Relaxed surfaces of ThRu (Cmcm)

Miller indices refer to the conventional cell with roughly a = 3.9 Å, b = 11.3 Å, c = 4.1 Å. A slab's termination, or an adsorbate's site, needn't be the most stable one. Unless it was free, the lattice is the bulk crystal's, which may come from another functional.

A (010) slab (6 Ru and 6 Th atoms), relaxed in r2SCAN:
12
Lattice="3.8523 0 0 0 3.9359 0 0 0 30.5954" pbc="T T F"
Th 0 0.984 7.823
Ru 1.926 2.952 8.354
Ru 1.926 0.984 10.483
Th 0 2.952 11.001
Th 1.926 0.984 13.698
Ru 0 2.952 14.206
Ru 0 0.984 16.389
Th 1.926 2.952 16.898
Th 0 0.984 19.595
Ru 1.926 2.952 20.113
Ru 1.926 0.984 22.241
Th 0 2.952 22.772
